Relaxed structures from a DFT study of a neutral Zn atom on Al's site in clean AlN(10-10)

They can include metastable forms and reference structures, such as a clean host or a free molecule. Learned potentials proposed many of the starting structures, and made any amorphous part.

A slab (Al79H16N80Zn, net moment 1 μB), relaxed in r2SCAN+rVV10 with the first 48 atoms held:
176
Lattice="12.4152 0 0 0 9.9456 0 0 0 25" pbc="T T F"
H 0 4.48 6
H 3.104 4.48 6
H 6.208 4.48 6
H 9.311 4.48 6
H 0 9.453 6
H 3.104 9.453 6
H 6.208 9.453 6
H 9.311 9.453 6
H 0 2.213 6.542
H 3.104 2.213 6.542
H 6.208 2.213 6.542
H 9.311 2.213 6.542
H 0 7.186 6.542
H 3.104 7.186 6.542
H 6.208 7.186 6.542
H 9.311 7.186 6.542
Al 0 0 7.501
Al 3.104 0 7.501
Al 6.208 0 7.501
Al 9.311 0 7.501
N 0 1.898 7.501
N 3.104 1.898 7.501
N 6.208 1.898 7.501
N 9.311 1.898 7.501
Al 0 4.973 7.501
Al 3.104 4.973 7.501
Al 6.208 4.973 7.501
Al 9.311 4.973 7.501
N 0 6.871 7.501
N 3.104 6.871 7.501
N 6.208 6.871 7.501
N 9.311 6.871 7.501
Al 1.552 2.486 8.397
Al 4.656 2.486 8.397
Al 7.76 2.486 8.397
Al 10.863 2.486 8.397
N 1.552 4.385 8.397
N 4.656 4.385 8.397
N 7.76 4.385 8.397
N 10.863 4.385 8.397
Al 1.552 7.459 8.397
Al 4.656 7.459 8.397
Al 7.76 7.459 8.397
Al 10.863 7.459 8.397
N 1.552 9.357 8.397
N 4.656 9.357 8.397
N 7.76 9.357 8.397
N 10.863 9.357 8.397
N 1.552 1.88 10.175
N 4.656 1.88 10.175
N 7.759 1.88 10.175
N 10.863 1.88 10.174
Al 1.552 4.949 10.184
Al 4.656 4.949 10.183
Al 7.759 4.949 10.184
Al 10.863 4.949 10.184
N 1.552 6.853 10.176
N 4.656 6.853 10.176
N 7.759 6.853 10.176
N 10.863 6.853 10.176
Al 1.552 9.922 10.184
Al 4.656 9.922 10.184
Al 7.759 9.922 10.184
Al 10.863 9.922 10.183
Al 0 2.471 11.079
Al 3.104 2.47 11.08
Al 6.207 2.47 11.08
Al 9.312 2.471 11.079
N 0 4.367 11.089
N 3.104 4.366 11.089
N 6.207 4.366 11.089
N 9.311 4.367 11.089
Al 0 7.444 11.08
Al 3.104 7.444 11.08
Al 6.208 7.444 11.08
Al 9.312 7.444 11.08
N 0 9.339 11.088
N 3.104 9.339 11.088
N 6.208 9.339 11.088
N 9.312 9.339 11.088
N -0.001 1.88 12.869
N 3.105 1.879 12.871
N 6.207 1.879 12.871
N 9.312 1.88 12.869
Al 0 4.952 12.88
Al 3.105 4.952 12.879
Al 6.207 4.952 12.879
Al 9.312 4.952 12.88
N 0 6.851 12.872
N 3.104 6.851 12.873
N 6.207 6.851 12.873
N 9.312 6.851 12.872
Al -0.001 9.926 12.879
Al 3.104 9.925 12.88
Al 6.208 9.925 12.88
Al 9.312 9.926 12.879
Al 1.552 2.47 13.762
Al 4.656 2.467 13.769
Al 7.759 2.47 13.762
Al 10.863 2.471 13.764
N 1.554 4.367 13.775
N 4.656 4.365 13.777
N 7.758 4.367 13.775
N 10.863 4.367 13.777
Al 1.551 7.444 13.762
Al 4.656 7.445 13.763
Al 7.76 7.444 13.762
Al 10.863 7.445 13.763
N 1.551 9.338 13.772
N 4.656 9.339 13.773
N 7.761 9.338 13.772
N 10.863 9.34 13.774
N 1.549 1.882 15.552
N 4.656 1.877 15.564
N 7.763 1.882 15.552
N 10.863 1.879 15.56
Al 1.548 4.941 15.576
Al 4.656 4.944 15.577
Al 7.764 4.94 15.576
Al 10.863 4.944 15.582
N 1.55 6.845 15.561
N 4.656 6.846 15.563
N 7.761 6.845 15.561
N 10.863 6.85 15.562
Al 1.551 9.925 15.576
Al 4.656 9.92 15.58
Al 7.76 9.925 15.576
Al 10.863 9.921 15.58
Al 0.001 2.477 16.423
Al 3.104 2.463 16.443
Al 6.208 2.463 16.443
Al 9.311 2.477 16.423
Al 0 7.459 16.419
Al 3.1 7.461 16.41
Al 6.211 7.461 16.41
Al 9.312 7.459 16.419
N 3.101 9.336 16.45
N 6.211 9.336 16.45
N 0.001 4.367 16.466
N 3.109 4.363 16.468
N 6.202 4.363 16.468
N 9.31 4.366 16.466
N 0.001 9.344 16.46
N 9.311 9.344 16.46
N 3.012 1.835 18.221
N 6.299 1.835 18.221
N 9.326 1.862 18.263
N 12.401 1.862 18.263
Al 6.271 4.95 18.294
Al 9.32 4.935 18.34
Al 12.407 4.935 18.34
Al 3.04 4.95 18.294
N 3.1 6.837 18.259
N 6.212 6.836 18.259
N 9.314 6.829 18.254
N 12.413 6.829 18.254
Al -0.001 9.908 18.34
Al 3.085 9.918 18.33
Al 6.226 9.918 18.33
Al 9.312 9.908 18.34
Al 1.536 2.603 18.905
Al 7.776 2.603 18.905
Al 10.863 2.605 18.907
Al 1.544 7.572 18.903
Al 4.656 7.603 18.865
Al 7.768 7.571 18.903
Al 10.863 7.572 18.898
Zn 4.656 2.458 19.006
N 4.655 4.385 19.022
N 1.541 4.358 19.123
N 7.77 4.358 19.123
N 10.863 4.353 19.115
N 1.545 9.313 19.111
N 4.656 9.342 19.078
N 7.767 9.312 19.111
N 10.863 9.318 19.102

A slab (Al79H16N80Zn, net moment 1 μB), relaxed in r2SCAN+rVV10 with the first 48 atoms held:
176
Lattice="12.4152 0 0 0 9.9456 0 0 0 25" pbc="T T F"
H 0 4.48 6
H 3.104 4.48 6
H 6.208 4.48 6
H 9.311 4.48 6
H 0 9.453 6
H 3.104 9.453 6
H 6.208 9.453 6
H 9.311 9.453 6
H 0 2.213 6.542
H 3.104 2.213 6.542
H 6.208 2.213 6.542
H 9.311 2.213 6.542
H 0 7.186 6.542
H 3.104 7.186 6.542
H 6.208 7.186 6.542
H 9.311 7.186 6.542
Al 0 0 7.501
Al 3.104 0 7.501
Al 6.208 0 7.501
Al 9.311 0 7.501
N 0 1.898 7.501
N 3.104 1.898 7.501
N 6.208 1.898 7.501
N 9.311 1.898 7.501
Al 0 4.973 7.501
Al 3.104 4.973 7.501
Al 6.208 4.973 7.501
Al 9.311 4.973 7.501
N 0 6.871 7.501
N 3.104 6.871 7.501
N 6.208 6.871 7.501
N 9.311 6.871 7.501
Al 1.552 2.486 8.397
Al 4.656 2.486 8.397
Al 7.76 2.486 8.397
Al 10.863 2.486 8.397
N 1.552 4.385 8.397
N 4.656 4.385 8.397
N 7.76 4.385 8.397
N 10.863 4.385 8.397
Al 1.552 7.459 8.397
Al 4.656 7.459 8.397
Al 7.76 7.459 8.397
Al 10.863 7.459 8.397
N 1.552 9.357 8.397
N 4.656 9.357 8.397
N 7.76 9.357 8.397
N 10.863 9.357 8.397
N 1.552 1.88 10.176
N 4.655 1.88 10.176
N 7.759 1.88 10.176
N 10.864 1.88 10.176
Al 1.552 4.949 10.183
Al 4.655 4.949 10.183
Al 7.759 4.949 10.183
Al 10.863 4.949 10.183
N 1.552 6.853 10.175
N 4.655 6.853 10.175
N 7.759 6.853 10.175
N 10.864 6.853 10.175
Al 1.553 9.922 10.185
Al 4.655 9.922 10.185
Al 7.759 9.922 10.184
Al 10.864 9.922 10.184
Al 0.001 2.471 11.081
Al 3.104 2.47 11.082
Al 6.207 2.471 11.081
Al 9.311 2.471 11.08
N 0 4.366 11.087
N 3.104 4.366 11.088
N 6.208 4.366 11.087
N 9.311 4.366 11.087
Al 0.001 7.444 11.079
Al 3.104 7.443 11.081
Al 6.207 7.444 11.079
Al 9.311 7.444 11.078
N 0 9.339 11.089
N 3.104 9.339 11.092
N 6.207 9.339 11.089
N 9.311 9.34 11.089
N 0.001 1.879 12.873
N 3.104 1.878 12.873
N 6.207 1.879 12.873
N 9.311 1.879 12.873
Al 0.001 4.952 12.877
Al 3.104 4.951 12.88
Al 6.207 4.952 12.877
Al 9.311 4.952 12.877
N 0 6.852 12.869
N 3.104 6.852 12.873
N 6.207 6.852 12.869
N 9.311 6.852 12.867
Al 0 9.926 12.88
Al 3.104 9.925 12.885
Al 6.207 9.926 12.88
Al 9.311 9.926 12.88
Al 1.553 2.469 13.767
Al 4.654 2.469 13.767
Al 7.759 2.472 13.764
Al 10.864 2.472 13.764
N 1.551 4.364 13.77
N 4.657 4.364 13.77
N 7.76 4.366 13.77
N 10.863 4.366 13.77
Al 1.551 7.444 13.764
Al 4.656 7.444 13.764
Al 7.76 7.444 13.758
Al 10.863 7.444 13.758
N 1.55 9.34 13.78
N 4.658 9.34 13.78
N 7.759 9.34 13.774
N 10.864 9.34 13.774
N 1.554 1.878 15.566
N 4.653 1.878 15.566
N 7.759 1.877 15.563
N 10.864 1.877 15.563
Al 1.549 4.941 15.574
Al 4.659 4.941 15.574
Al 7.76 4.946 15.574
Al 10.863 4.946 15.574
N 1.544 6.842 15.556
N 4.664 6.842 15.556
N 7.762 6.851 15.553
N 10.861 6.851 15.553
Al 1.546 9.924 15.59
Al 4.661 9.924 15.59
Al 7.761 9.919 15.578
Al 10.862 9.919 15.578
Al 0.002 2.48 16.423
Al 3.104 2.489 16.439
Al 6.206 2.48 16.423
Al 9.311 2.485 16.419
N 3.104 4.38 16.448
Al 3.104 7.425 16.415
Al 6.212 7.454 16.412
Al 9.311 7.454 16.415
Al 12.411 7.454 16.412
N 3.104 9.294 16.408
N 6.211 4.363 16.453
N 9.311 4.37 16.454
N 12.412 4.363 16.453
N 6.21 9.343 16.468
N 9.311 9.341 16.457
N 12.413 9.343 16.468
N 3.104 6.823 18.248
N 6.228 6.82 18.233
N 12.394 6.82 18.233
N 0.004 1.864 18.269
N 6.204 1.864 18.269
N 9.311 1.858 18.255
N 3.104 1.968 18.267
Al 3.104 4.923 18.328
Al 6.223 4.933 18.323
Al 9.311 4.932 18.329
Al 12.4 4.933 18.323
N 9.311 6.83 18.251
Al 6.234 9.911 18.338
Al 9.311 9.908 18.331
Al 12.389 9.911 18.338
Zn 3.104 9.915 18.417
Al 1.549 2.64 18.904
Al 4.659 2.64 18.904
Al 7.762 2.599 18.902
Al 10.861 2.599 18.902
Al 1.539 7.517 18.892
Al 4.669 7.516 18.892
Al 7.763 7.573 18.894
Al 10.86 7.573 18.894
N 7.766 4.347 19.1
N 10.857 4.347 19.1
N 1.537 4.393 19.111
N 4.671 4.393 19.111
N 7.775 9.32 19.106
N 10.848 9.32 19.106
N 1.461 9.263 19.162
N 4.747 9.263 19.162

A slab (Al79H16N80Zn, net moment 1 μB), relaxed in r2SCAN+rVV10 with the first 48 atoms held:
176
Lattice="12.4152 0 0 0 9.9456 0 0 0 25" pbc="T T F"
H 0 4.48 6
H 3.104 4.48 6
H 6.208 4.48 6
H 9.311 4.48 6
H 0 9.453 6
H 3.104 9.453 6
H 6.208 9.453 6
H 9.311 9.453 6
H 0 2.213 6.542
H 3.104 2.213 6.542
H 6.208 2.213 6.542
H 9.311 2.213 6.542
H 0 7.186 6.542
H 3.104 7.186 6.542
H 6.208 7.186 6.542
H 9.311 7.186 6.542
Al 0 0 7.501
Al 3.104 0 7.501
Al 6.208 0 7.501
Al 9.311 0 7.501
N 0 1.898 7.501
N 3.104 1.898 7.501
N 6.208 1.898 7.501
N 9.311 1.898 7.501
Al 0 4.973 7.501
Al 3.104 4.973 7.501
Al 6.208 4.973 7.501
Al 9.311 4.973 7.501
N 0 6.871 7.501
N 3.104 6.871 7.501
N 6.208 6.871 7.501
N 9.311 6.871 7.501
Al 1.552 2.486 8.397
Al 4.656 2.486 8.397
Al 7.76 2.486 8.397
Al 10.863 2.486 8.397
N 1.552 4.385 8.397
N 4.656 4.385 8.397
N 7.76 4.385 8.397
N 10.863 4.385 8.397
Al 1.552 7.459 8.397
Al 4.656 7.459 8.397
Al 7.76 7.459 8.397
Al 10.863 7.459 8.397
N 1.552 9.357 8.397
N 4.656 9.357 8.397
N 7.76 9.357 8.397
N 10.863 9.357 8.397
N 1.552 1.88 10.175
N 4.655 1.88 10.175
N 7.761 1.88 10.173
N 10.862 1.88 10.173
Al 1.553 4.949 10.184
Al 4.655 4.949 10.184
Al 7.759 4.949 10.183
Al 10.863 4.949 10.183
N 1.552 6.853 10.176
N 4.655 6.853 10.176
N 7.76 6.853 10.175
N 10.863 6.853 10.175
Al 1.552 9.922 10.185
Al 4.655 9.922 10.185
Al 7.759 9.922 10.184
Al 10.864 9.922 10.184
Al -0.001 2.471 11.077
Al 3.104 2.47 11.083
Al 6.209 2.471 11.077
Al 9.311 2.47 11.08
N 0 4.367 11.087
N 3.104 4.366 11.09
N 6.208 4.367 11.087
N 9.311 4.366 11.088
Al 0 7.443 11.08
Al 3.104 7.443 11.081
Al 6.207 7.443 11.08
Al 9.311 7.444 11.079
N 0 9.338 11.091
N 3.104 9.339 11.091
N 6.207 9.339 11.091
N 9.311 9.339 11.09
N 3.104 1.881 12.874
N 6.213 1.881 12.863
N 9.311 1.879 12.872
N 12.41 1.88 12.862
Al 0 4.95 12.878
Al 3.104 4.949 12.882
Al 6.208 4.95 12.878
Al 9.312 4.951 12.877
N 3.104 6.85 12.873
N -0.001 6.851 12.872
N 6.209 6.851 12.872
N 9.311 6.852 12.871
Al 0.003 9.929 12.882
Al 3.104 9.928 12.884
Al 6.205 9.929 12.882
Al 9.312 9.927 12.881
Al 1.548 2.468 13.77
Al 4.66 2.468 13.77
Al 7.759 2.468 13.765
Al 10.864 2.468 13.765
N 1.55 4.368 13.775
N 4.657 4.368 13.775
N 7.761 4.365 13.774
N 10.862 4.365 13.774
Al 1.552 7.444 13.76
Al 4.656 7.444 13.76
Al 7.76 7.445 13.76
Al 10.863 7.445 13.76
N 1.554 9.335 13.779
N 4.654 9.336 13.779
N 7.759 9.34 13.779
N 10.864 9.34 13.779
N 1.467 1.852 15.526
N 4.74 1.853 15.526
N 7.774 1.877 15.567
N 10.849 1.877 15.568
Al 1.538 4.945 15.574
Al 4.669 4.946 15.573
Al 7.764 4.944 15.574
Al 10.86 4.944 15.574
N 7.763 6.848 15.559
N 10.86 6.848 15.559
N 1.545 6.858 15.561
N 4.662 6.859 15.56
Al 1.549 9.926 15.589
Al 4.658 9.926 15.588
Al 7.761 9.922 15.581
Al 10.862 9.922 15.581
Zn 3.103 2.466 16.445
Al 6.216 2.479 16.419
Al 9.311 2.484 16.424
Al 12.407 2.478 16.42
Al 3.104 7.446 16.421
Al 6.214 7.454 16.415
Al 9.312 7.453 16.416
Al 12.409 7.454 16.416
N 6.216 4.367 16.459
N 9.311 4.37 16.465
N 12.407 4.367 16.46
N 3.104 4.51 16.478
N 3.104 9.339 16.488
N 6.214 9.333 16.47
N 9.311 9.337 16.468
N 12.409 9.333 16.471
N 0.003 1.855 18.273
N 6.204 1.855 18.272
N 9.311 1.854 18.269
Al 3.102 4.946 18.335
Al 6.22 4.925 18.316
Al 9.312 4.927 18.334
Al 12.404 4.925 18.318
N 3.104 6.839 18.268
N 6.223 6.818 18.25
N 9.311 6.826 18.259
N 12.399 6.818 18.25
Al 6.214 9.901 18.328
Al 9.312 9.903 18.336
Al 12.41 9.901 18.33
Al 3.102 9.897 18.381
N 3.103 1.807 18.475
Al 1.555 2.61 18.916
Al 4.652 2.608 18.913
Al 7.758 2.591 18.906
Al 10.865 2.591 18.907
Al 1.536 7.523 18.905
Al 4.671 7.522 18.904
Al 7.764 7.564 18.898
Al 10.859 7.564 18.898
N 7.761 4.341 19.104
N 10.861 4.341 19.104
N 1.543 4.369 19.096
N 4.664 4.368 19.091
N 1.535 9.273 19.102
N 4.673 9.273 19.099
N 7.76 9.314 19.107
N 10.862 9.314 19.107

A slab (Al79H16N80Zn, net moment 1 μB), relaxed in r2SCAN+rVV10 with the first 48 atoms held:
176
Lattice="12.4152 0 0 0 9.9456 0 0 0 25" pbc="T T F"
H 0 4.48 6
H 3.104 4.48 6
H 6.208 4.48 6
H 9.311 4.48 6
H 0 9.453 6
H 3.104 9.453 6
H 6.208 9.453 6
H 9.311 9.453 6
H 0 2.213 6.542
H 3.104 2.213 6.542
H 6.208 2.213 6.542
H 9.311 2.213 6.542
H 0 7.186 6.542
H 3.104 7.186 6.542
H 6.208 7.186 6.542
H 9.311 7.186 6.542
Al 0 0 7.501
Al 3.104 0 7.501
Al 6.208 0 7.501
Al 9.311 0 7.501
N 0 1.898 7.501
N 3.104 1.898 7.501
N 6.208 1.898 7.501
N 9.311 1.898 7.501
Al 0 4.973 7.501
Al 3.104 4.973 7.501
Al 6.208 4.973 7.501
Al 9.311 4.973 7.501
N 0 6.871 7.501
N 3.104 6.871 7.501
N 6.208 6.871 7.501
N 9.311 6.871 7.501
Al 1.552 2.486 8.397
Al 4.656 2.486 8.397
Al 7.76 2.486 8.397
Al 10.863 2.486 8.397
N 1.552 4.385 8.397
N 4.656 4.385 8.397
N 7.76 4.385 8.397
N 10.863 4.385 8.397
Al 1.552 7.459 8.397
Al 4.656 7.459 8.397
Al 7.76 7.459 8.397
Al 10.863 7.459 8.397
N 1.552 9.357 8.397
N 4.656 9.357 8.397
N 7.76 9.357 8.397
N 10.863 9.357 8.397
N 1.551 1.88 10.176
N 4.655 1.879 10.176
N 7.761 1.881 10.176
N 10.863 1.88 10.177
Al 1.552 4.948 10.183
Al 4.654 4.949 10.184
Al 7.758 4.949 10.183
Al 10.863 4.949 10.184
N 1.551 6.852 10.174
N 4.655 6.853 10.177
N 7.76 6.852 10.175
N 10.863 6.853 10.176
Al 1.552 9.923 10.183
Al 4.656 9.92 10.186
Al 7.762 9.923 10.18
Al 10.865 9.922 10.184
Al 0.001 2.471 11.081
Al 3.104 2.467 11.084
Al 6.206 2.469 11.08
Al 9.31 2.472 11.08
N -0.001 4.367 11.09
N 3.102 4.363 11.088
N 6.207 4.364 11.087
N 9.311 4.367 11.09
Al 0.001 7.444 11.079
Al 3.102 7.445 11.083
Al 6.207 7.446 11.081
Al 9.31 7.444 11.078
N 0.001 9.34 11.09
N 3.098 9.341 11.085
N 6.217 9.341 11.079
N 9.312 9.34 11.09
N 0 1.88 12.875
N 3.104 1.879 12.878
N 6.205 1.882 12.873
N 9.309 1.88 12.875
Al 0.001 4.953 12.879
Al 3.098 4.952 12.878
Al 6.205 4.952 12.876
Al 9.308 4.954 12.878
N 3.094 6.845 12.87
N 6.212 6.844 12.869
N -0.001 6.853 12.871
N 9.31 6.855 12.873
Al 0.007 9.926 12.88
Al 3.111 9.922 12.885
Al 6.203 9.926 12.873
Al 9.311 9.927 12.877
N 4.669 9.3 13.696
Al 1.554 2.467 13.77
Al 4.654 2.481 13.772
Al 7.752 2.473 13.761
Al 10.863 2.475 13.759
N 1.548 4.363 13.779
N 4.652 4.381 13.768
N 7.758 4.366 13.776
N 10.861 4.369 13.774
Al 1.552 7.446 13.765
Al 4.652 7.439 13.759
Al 7.753 7.446 13.757
Al 10.865 7.446 13.756
N 1.553 9.342 13.788
N 7.758 9.343 13.78
N 10.866 9.341 13.771
Zn 4.599 0.001 15.58
N 1.545 1.879 15.573
N 7.751 1.885 15.57
N 10.858 1.884 15.562
N 4.653 2.001 15.578
Al 1.541 4.948 15.581
Al 4.641 4.932 15.581
Al 7.756 4.95 15.573
Al 10.863 4.948 15.573
N 1.537 6.845 15.56
N 4.641 6.846 15.566
N 7.756 6.849 15.559
N 10.862 6.852 15.556
Al 1.548 9.917 15.601
Al 7.771 9.933 15.57
Al 10.874 9.926 15.565
Al 3.094 2.497 16.433
Al 6.198 2.511 16.421
Al 9.307 2.494 16.41
Al 12.41 2.485 16.424
Al 6.191 7.419 16.418
Al 3.086 7.454 16.431
Al 9.312 7.461 16.394
Al 12.412 7.461 16.418
N 9.325 9.348 16.442
N 3.082 4.387 16.48
N 6.212 4.395 16.474
N 9.308 4.374 16.457
N 12.404 4.37 16.466
N 12.396 9.346 16.478
N 3.01 9.302 16.558
N 6.325 9.293 16.577
N 9.304 6.836 18.239
N 3.082 1.858 18.279
N 6.191 1.88 18.283
N 9.294 1.868 18.262
N 12.394 1.859 18.269
Al 3.08 4.938 18.35
Al 6.18 4.931 18.34
Al 9.306 4.937 18.32
Al 12.405 4.937 18.336
N 3.079 6.83 18.285
N 6.166 6.819 18.269
N 12.401 6.838 18.261
Al 9.331 9.924 18.272
Al 6.122 0.005 18.358
Al 3.06 9.902 18.368
Al 12.398 9.906 18.356
Al 7.734 7.518 18.84
Al 1.532 2.599 18.914
Al 4.625 2.611 18.91
Al 7.747 2.635 18.888
Al 10.851 2.612 18.902
Al 1.532 7.584 18.915
Al 4.623 7.578 18.91
Al 10.851 7.572 18.893
N 7.734 9.304 18.995
N 1.53 4.347 19.117
N 4.635 4.355 19.118
N 7.75 4.379 19.102
N 10.848 4.36 19.103
N 10.827 9.322 19.114
N 1.512 9.328 19.17
N 4.623 9.326 19.155

A slab (Al79H16N80Zn, net moment 1 μB), relaxed in r2SCAN+rVV10 with the first 48 atoms held:
176
Lattice="12.4152 0 0 0 9.9456 0 0 0 25" pbc="T T F"
H 0 4.48 6
H 3.104 4.48 6
H 6.208 4.48 6
H 9.311 4.48 6
H 0 9.453 6
H 3.104 9.453 6
H 6.208 9.453 6
H 9.311 9.453 6
H 0 2.213 6.542
H 3.104 2.213 6.542
H 6.208 2.213 6.542
H 9.311 2.213 6.542
H 0 7.186 6.542
H 3.104 7.186 6.542
H 6.208 7.186 6.542
H 9.311 7.186 6.542
Al 0 0 7.501
Al 3.104 0 7.501
Al 6.208 0 7.501
Al 9.311 0 7.501
N 0 1.898 7.501
N 3.104 1.898 7.501
N 6.208 1.898 7.501
N 9.311 1.898 7.501
Al 0 4.973 7.501
Al 3.104 4.973 7.501
Al 6.208 4.973 7.501
Al 9.311 4.973 7.501
N 0 6.871 7.501
N 3.104 6.871 7.501
N 6.208 6.871 7.501
N 9.311 6.871 7.501
Al 1.552 2.486 8.397
Al 4.656 2.486 8.397
Al 7.76 2.486 8.397
Al 10.863 2.486 8.397
N 1.552 4.385 8.397
N 4.656 4.385 8.397
N 7.76 4.385 8.397
N 10.863 4.385 8.397
Al 1.552 7.459 8.397
Al 4.656 7.459 8.397
Al 7.76 7.459 8.397
Al 10.863 7.459 8.397
N 1.552 9.357 8.397
N 4.656 9.357 8.397
N 7.76 9.357 8.397
N 10.863 9.357 8.397
N 1.551 1.884 10.175
N 4.657 1.884 10.175
N 7.76 1.88 10.174
N 10.863 1.88 10.174
Al 1.548 4.95 10.184
Al 4.66 4.95 10.184
Al 7.76 4.95 10.185
Al 10.864 4.95 10.185
N 1.544 6.847 10.17
N 4.664 6.847 10.17
N 7.761 6.853 10.173
N 10.862 6.853 10.173
Al 1.538 9.932 10.193
Al 4.669 9.932 10.194
Al 7.762 9.923 10.186
Al 10.861 9.923 10.186
N 3.103 9.294 10.99
Al 0 2.471 11.084
Al 3.104 2.488 11.083
Al 6.208 2.471 11.084
Al 9.312 2.472 11.08
N 3.104 4.385 11.076
N 6.21 4.364 11.088
N 9.312 4.367 11.088
N 12.413 4.364 11.088
Al -0.001 7.442 11.081
Al 3.104 7.416 11.083
Al 6.209 7.442 11.082
Al 9.312 7.442 11.08
N 6.214 9.339 11.091
N 9.312 9.339 11.087
N 12.408 9.339 11.09
Zn 3.107 0.008 12.922
N 6.213 1.881 12.874
N 9.312 1.881 12.871
N 12.412 1.881 12.874
N 3.105 2.005 12.872
Al 3.105 4.933 12.885
Al 6.213 4.952 12.88
Al 9.312 4.952 12.88
Al 12.411 4.952 12.88
N 3.105 6.839 12.876
N 6.217 6.843 12.866
N 12.407 6.843 12.866
N 9.312 6.85 12.871
Al 6.218 9.925 12.888
Al 9.312 9.927 12.877
Al 12.405 9.925 12.887
Al 1.551 2.483 13.761
Al 4.659 2.483 13.762
Al 7.761 2.471 13.763
Al 10.863 2.471 13.763
N 1.539 4.38 13.784
N 4.67 4.38 13.784
N 7.764 4.365 13.777
N 10.86 4.365 13.777
Al 1.547 7.434 13.763
Al 4.662 7.435 13.764
Al 7.76 7.446 13.759
Al 10.865 7.446 13.758
N 1.457 9.296 13.823
N 4.752 9.297 13.824
N 7.776 9.34 13.776
N 10.849 9.34 13.775
N 1.551 1.878 15.566
N 4.66 1.878 15.566
N 7.762 1.877 15.565
N 10.864 1.877 15.565
Al 1.552 4.945 15.583
Al 4.658 4.945 15.583
Al 7.76 4.946 15.577
Al 10.865 4.946 15.577
N 1.554 6.843 15.572
N 4.657 6.843 15.573
N 7.759 6.851 15.561
N 10.866 6.851 15.561
Al 1.553 9.92 15.582
Al 4.66 9.92 15.583
Al 7.762 9.918 15.574
Al 10.863 9.918 15.574
Al 0.001 2.482 16.42
Al 3.106 2.48 16.417
Al 6.209 2.482 16.421
Al 9.313 2.485 16.418
Al 0.004 7.453 16.416
Al 3.106 7.455 16.418
Al 6.206 7.454 16.417
Al 9.312 7.455 16.411
N 3.105 4.364 16.464
N 6.213 4.366 16.466
N 9.313 4.369 16.46
N 12.413 4.366 16.465
N 3.106 9.342 16.467
N 6.219 9.341 16.48
N 9.313 9.341 16.461
N 12.408 9.341 16.478
N 0 1.859 18.268
N 3.105 1.855 18.264
N 6.211 1.858 18.269
N 9.313 1.858 18.264
Al 0.004 4.93 18.333
Al 3.106 4.93 18.333
Al 6.207 4.93 18.334
Al 9.313 4.93 18.329
N 0.004 6.828 18.259
N 3.106 6.829 18.262
N 6.208 6.828 18.26
N 9.313 6.828 18.253
Al 0.011 9.91 18.344
Al 3.106 9.902 18.338
Al 6.202 9.909 18.345
Al 9.312 9.907 18.315
Al 1.556 2.601 18.901
Al 4.655 2.601 18.901
Al 7.761 2.606 18.9
Al 10.864 2.607 18.899
Al 1.555 7.567 18.899
Al 4.656 7.568 18.9
Al 7.76 7.556 18.893
Al 10.865 7.554 18.891
N 1.554 4.349 19.104
N 4.657 4.349 19.104
N 7.762 4.354 19.104
N 10.864 4.355 19.103
N 1.555 9.317 19.11
N 4.657 9.317 19.111
N 7.766 9.311 19.094
N 10.861 9.311 19.089
